Relaxed point defects in Rb2Zn2O3 (P21/m)

Each is one defect in a periodic cell, named by the atoms that it adds and removes. Nearby atoms may have rearranged, and its site needn't be the most stable one. Unless it was free, the lattice is the bulk crystal's, which may come from another functional.

Li in place of one Zn atom (LiO24Rb16Zn15, charge +1), loosely relaxed in r2SCAN:
56
Lattice="2.851 6.9887 -5.8501 2.851 -6.9887 -5.8501 -8.461 0 -6.4953" pbc="T T T"
O -3.065 -0.853 -16.992
Rb -2.68 -2.587 -14.712
Rb -2.778 0.877 -14.643
O -0.008 0.878 -13.25
Zn -4.611 -4.371 -12.665
Zn -0.831 -0.851 -12.643
Zn -0.834 2.605 -12.641
O -2.704 -4.364 -12.5
Zn -4.603 -1.031 -12.536
O -2.727 -0.867 -12.484
O -2.73 2.621 -12.473
Zn -4.606 2.784 -12.528
O 2.776 0.876 -11.495
Zn 0.892 -2.562 -11.35
Zn 4.676 0.874 -11.352
Zn 0.883 0.879 -11.341
O -5.916 -4.386 -11.145
O -5.928 -0.921 -11.121
O -5.933 2.67 -11.118
O 0.078 -4.336 -10.685
O 0.039 -0.869 -10.746
O 0.039 2.623 -10.746
Rb -2.784 -6.114 -10.433
Rb -2.399 -2.63 -10.356
Rb -2.431 0.872 -10.37
Rb -2.393 4.383 -10.349
Rb 2.746 -0.886 -9.271
Rb 2.747 2.638 -9.273
Rb -5.535 -2.654 -8.859
Rb -5.511 0.876 -8.865
Rb -0.387 -0.84 -7.775
Rb -0.381 2.593 -7.768
Rb -0.352 -4.355 -7.731
Rb -0.352 6.105 -7.729
O -2.839 -2.634 -7.387
O -2.839 4.384 -7.382
O -2.813 0.876 -7.284
O 1.754 0.881 -7.252
O 3.133 -2.669 -7.029
O 3.241 0.876 -7.023
O 3.129 4.422 -7.024
Zn -7.461 -0.868 -6.812
Zn -3.682 -0.942 -6.841
Zn -3.685 2.691 -6.834
O -5.552 -0.873 -6.649
O -0.08 -2.518 -5.64
O -0.084 4.271 -5.633
Zn -1.953 -2.677 -5.508
Zn 1.816 -2.645 -5.489
Zn 1.812 4.396 -5.481
Li 2.204 0.874 -5.409
Zn -2.503 0.87 -5.307
O -2.774 -0.911 -4.834
Rb -0.076 -0.831 -3.452
Rb -0.078 2.578 -3.453
O 0.31 0.875 -1.168

Li in place of one Zn atom (LiO24Rb16Zn15, charge +3), relaxed in r2SCAN:
56
Lattice="2.851 6.9887 -5.8501 2.851 -6.9887 -5.8501 -8.461 0 -6.4953" pbc="T T T"
O -3.112 -0.843 -17.042
Rb -2.674 -2.589 -14.738
Rb -2.737 0.876 -14.683
O -0.02 0.878 -13.227
Zn -4.599 -4.37 -12.644
Zn -0.833 -0.853 -12.643
Zn -0.828 2.608 -12.645
O -2.708 -4.377 -12.514
Zn -4.592 -1.039 -12.492
O -2.737 -0.881 -12.488
O -2.733 2.616 -12.494
Zn -4.58 2.821 -12.485
O 2.771 0.869 -11.476
Zn 0.882 -2.568 -11.357
Zn 4.659 0.874 -11.368
Zn 0.871 0.871 -11.32
O -5.958 -4.389 -11.19
O -5.965 -0.934 -11.154
O -5.959 2.691 -11.16
O 0.045 -0.869 -10.752
O 0.052 2.619 -10.761
O 0.089 -4.329 -10.7
Rb -2.714 -6.109 -10.375
Rb -2.395 0.872 -10.354
Rb -2.363 -2.637 -10.332
Rb -2.359 4.388 -10.332
Rb 2.727 -0.897 -9.261
Rb 2.738 2.641 -9.26
Rb -5.519 -2.646 -8.891
Rb -5.509 0.872 -8.889
Rb -0.386 -4.372 -7.754
Rb -0.389 -0.831 -7.778
Rb -0.386 2.573 -7.779
Rb -0.392 6.112 -7.76
O -2.86 -2.626 -7.372
O -2.856 4.383 -7.379
O -2.831 0.879 -7.295
O 1.792 0.877 -7.239
O 3.159 -2.672 -6.982
O 3.225 0.853 -6.986
O 3.168 4.422 -6.979
Zn -7.45 -0.85 -6.796
Zn -3.681 -0.92 -6.84
Zn -3.682 2.684 -6.843
O -5.559 -0.869 -6.656
O -0.084 -2.545 -5.636
O -0.086 4.294 -5.639
Zn -1.965 -2.668 -5.507
Zn 1.796 -2.648 -5.515
Zn 1.792 4.403 -5.514
Li 2.18 0.877 -5.387
Zn -2.477 0.88 -5.319
O -2.759 -0.904 -4.858
Rb -0.081 -0.855 -3.427
Rb -0.081 2.593 -3.432
O 0.328 0.873 -1.132

Li in place of one Zn atom (LiO24Rb16Zn15, charge +2, atomic moments summing to 0.9 μB), loosely relaxed in r2SCAN:
56
Lattice="2.851 6.9887 -5.8501 2.851 -6.9887 -5.8501 -8.461 0 -6.4953" pbc="T T T"
O -3.086 -0.845 -17.015
Rb -2.668 -2.587 -14.73
Rb -2.766 0.878 -14.667
O -0.007 0.874 -13.249
Zn -4.599 -4.37 -12.649
Zn -0.821 -0.851 -12.644
Zn -0.819 2.603 -12.649
O -2.7 -4.355 -12.503
Zn -4.574 -1.077 -12.491
O -2.723 -0.868 -12.495
O -2.722 2.606 -12.489
Zn -4.568 2.85 -12.478
O 2.775 0.872 -11.478
Zn 0.889 -2.571 -11.356
Zn 4.671 0.875 -11.366
Zn 0.877 0.873 -11.339
O -5.932 -4.386 -11.164
O -5.93 -0.922 -11.136
O -5.932 2.68 -11.136
O 0.05 2.621 -10.752
O 0.086 -4.337 -10.688
O 0.047 -0.871 -10.745
Rb -2.742 -6.109 -10.412
Rb -2.412 0.87 -10.362
Rb -2.363 -2.633 -10.332
Rb -2.359 4.386 -10.334
Rb 2.756 -0.907 -9.284
Rb 2.765 2.655 -9.283
Rb -5.519 -2.648 -8.878
Rb -5.501 0.873 -8.858
Rb -0.405 -0.847 -7.769
Rb -0.404 2.598 -7.771
Rb -0.364 -4.362 -7.739
Rb -0.367 6.105 -7.741
O -2.846 -2.632 -7.384
O -2.843 4.385 -7.384
O -2.817 0.879 -7.285
O 1.793 0.882 -7.237
O 3.146 -2.672 -7.008
O 3.219 0.864 -7.006
O 3.149 4.426 -7.006
Zn -7.449 -0.855 -6.799
Zn -3.677 -0.933 -6.834
Zn -3.677 2.69 -6.832
O -5.55 -0.877 -6.646
O -0.079 -2.52 -5.64
O -0.084 4.271 -5.635
Zn -1.955 -2.67 -5.513
Zn 1.806 -2.649 -5.495
Zn 1.801 4.404 -5.5
Li 2.231 0.882 -5.361
Zn -2.483 0.872 -5.308
O -2.764 -0.909 -4.841
Rb -0.075 -0.834 -3.437
Rb -0.075 2.575 -3.44
O 0.322 0.878 -1.15

Li in place of one Zn atom (LiO24Rb16Zn15, atomic moments summing to 0.9 μB), loosely relaxed in r2SCAN:
56
Lattice="2.851 6.9887 -5.8501 2.851 -6.9887 -5.8501 -8.461 0 -6.4953" pbc="T T T"
O -3.081 -0.877 -17.03
Rb -2.624 0.876 -14.755
Rb -2.635 -2.636 -14.731
O 0.033 0.88 -13.283
Zn -4.572 -4.371 -12.654
Zn -4.574 -0.882 -12.675
Zn -0.778 -0.88 -12.69
Zn -4.578 2.626 -12.672
Zn -0.783 2.636 -12.688
O -2.68 -0.88 -12.551
O -2.686 2.632 -12.553
O -2.675 -4.381 -12.526
O 2.795 0.876 -11.52
Zn 0.877 -2.632 -11.355
Zn 0.897 0.878 -11.379
Zn 4.687 0.877 -11.389
O -5.931 -4.36 -11.178
O -5.926 -0.871 -11.2
O -5.922 2.624 -11.198
O 0.064 -4.314 -10.756
O 0.082 -0.859 -10.779
O 0.073 2.609 -10.774
Rb -2.297 -6.112 -10.383
Rb -2.386 -2.616 -10.422
Rb -2.393 0.874 -10.444
Rb -2.388 4.374 -10.423
Rb 2.748 -0.878 -9.311
Rb 2.747 2.627 -9.311
Rb -5.488 -2.597 -8.883
Rb -5.494 0.879 -8.888
Rb -0.352 -4.354 -7.78
Rb -0.438 -0.852 -7.793
Rb -0.432 2.593 -7.786
Rb -0.354 6.101 -7.776
O -2.832 0.875 -7.483
O -2.822 -2.618 -7.434
O -2.815 4.372 -7.437
O 3.187 -2.634 -7.025
O 3.201 0.872 -7.028
O 3.184 4.381 -7.024
Zn -7.426 -0.863 -6.8
Zn -3.601 -0.811 -6.77
Zn -3.597 2.567 -6.779
O -5.53 -0.857 -6.675
O -0.061 -2.589 -5.667
O -0.034 0.871 -5.663
O -0.057 4.34 -5.665
Li -1.954 0.867 -5.552
Zn 1.847 0.865 -5.565
Zn -1.978 -2.611 -5.502
Zn 1.838 -2.629 -5.544
Zn 1.842 4.369 -5.542
O -2.794 -0.928 -4.899
Rb -0.138 -0.851 -3.469
Rb -0.132 2.599 -3.467
O 0.334 0.872 -1.163

Li in place of one Zn atom (LiO48Rb32Zn31, charge -1), relaxed in r2SCAN:
112
Lattice="-11.312 6.9887 -0.6452 11.312 6.9887 0.6452 -5.6101 0 -12.3454" pbc="T T T"
O -8.531 4.336 -12.168
O -8.518 7.862 -12.176
O -8.532 11.388 -12.167
Li -10.411 7.86 -12.051
Zn -6.653 7.863 -12.082
Zn -6.629 0.874 -12.032
Zn -10.443 4.373 -11.997
Zn -6.631 4.372 -12.031
Zn -6.632 11.353 -12.031
O 2.787 7.863 -11.531
Zn 0.868 4.363 -11.352
O -11.277 6.046 -11.388
Zn 0.889 7.862 -11.376
O -11.278 9.679 -11.386
O -5.934 2.616 -11.161
O -5.909 6.1 -11.166
O -5.909 9.624 -11.166
O -5.934 13.108 -11.161
Rb -13.622 7.861 -11.04
O 0.059 6.141 -10.76
O 0.059 9.584 -10.76
Rb -2.414 4.365 -10.425
Rb -2.418 7.863 -10.43
Rb -2.413 11.359 -10.424
Rb -8.564 2.623 -9.977
Rb -8.612 6.145 -10.041
Rb -8.613 9.578 -10.04
Rb 2.747 6.111 -9.331
Rb -5.534 4.365 -8.888
Rb -5.548 7.863 -8.908
Rb -5.534 11.361 -8.888
Rb -11.649 6.111 -8.44
Rb 5.809 7.864 -8.243
Rb -0.338 2.627 -7.793
Rb -0.349 6.112 -7.792
Rb -0.35 9.614 -7.792
O -8.161 4.364 -7.675
O -8.162 7.862 -7.678
O -2.837 0.874 -7.418
O -2.838 4.368 -7.421
O -2.835 7.862 -7.428
O -2.838 11.357 -7.421
O 3.152 4.37 -7.029
O 3.158 7.862 -7.023
Zn -3.662 2.623 -6.816
Zn -7.464 6.115 -6.831
Zn -3.667 6.118 -6.823
Zn -7.464 9.609 -6.83
Zn -3.666 9.607 -6.824
Zn -3.662 13.102 -6.817
O -5.559 2.621 -6.665
O -5.562 6.114 -6.681
O -5.562 9.609 -6.681
O -11.379 7.863 -6.311
Zn -9.482 4.367 -6.166
Zn 3.853 6.114 -6.168
Zn -9.478 7.863 -6.169
Zn 3.853 9.61 -6.168
O 5.754 6.114 -6.021
O -0.071 4.373 -5.664
O -0.072 7.863 -5.668
O -0.071 11.353 -5.664
Zn -1.961 0.874 -5.524
Zn -1.966 4.371 -5.521
Zn 1.831 4.37 -5.52
Zn -1.968 7.862 -5.522
Zn 1.828 7.862 -5.519
Zn -1.966 11.354 -5.521
O -8.784 6.115 -5.318
O -8.784 9.611 -5.318
O -2.788 2.621 -4.918
O -2.795 6.116 -4.923
O -2.794 9.608 -4.924
O -2.788 13.103 -4.918
O 2.525 6.115 -4.664
O 2.525 9.61 -4.665
Rb -5.28 7.862 -4.553
Rb -5.272 4.379 -4.544
Rb -5.272 11.345 -4.545
Rb -11.405 6.113 -4.093
Rb 6.044 7.861 -3.904
Rb -0.093 2.622 -3.448
Rb -0.122 6.115 -3.44
Rb -0.122 9.608 -3.44
Rb -8.348 7.862 -2.993
Rb 2.951 7.863 -2.367
Rb 2.965 4.349 -2.348
Rb 2.965 11.376 -2.347
Rb -3.21 2.634 -1.922
Rb -3.276 6.144 -1.877
Rb -3.277 9.58 -1.877
O -5.682 4.361 -1.585
O -5.707 7.863 -1.633
Rb 8.102 6.102 -1.276
O 0.316 0.873 -1.174
O 0.323 4.361 -1.173
O 0.35 7.862 -1.174
O 0.323 11.363 -1.173
O 5.63 4.375 -0.94
Zn -6.462 6.173 -0.913
O 5.64 7.863 -0.946
Zn -6.461 9.552 -0.912
O -8.39 6.118 -0.805
Zn 1.028 2.615 -0.292
Zn 1.024 6.112 -0.308
Zn 4.824 6.108 -0.331
Zn 1.024 9.612 -0.308
Zn 4.824 9.616 -0.33
Zn 1.027 13.108 -0.292
O 2.922 2.617 -0.16
O 2.925 6.119 -0.182
O 2.924 9.605 -0.182
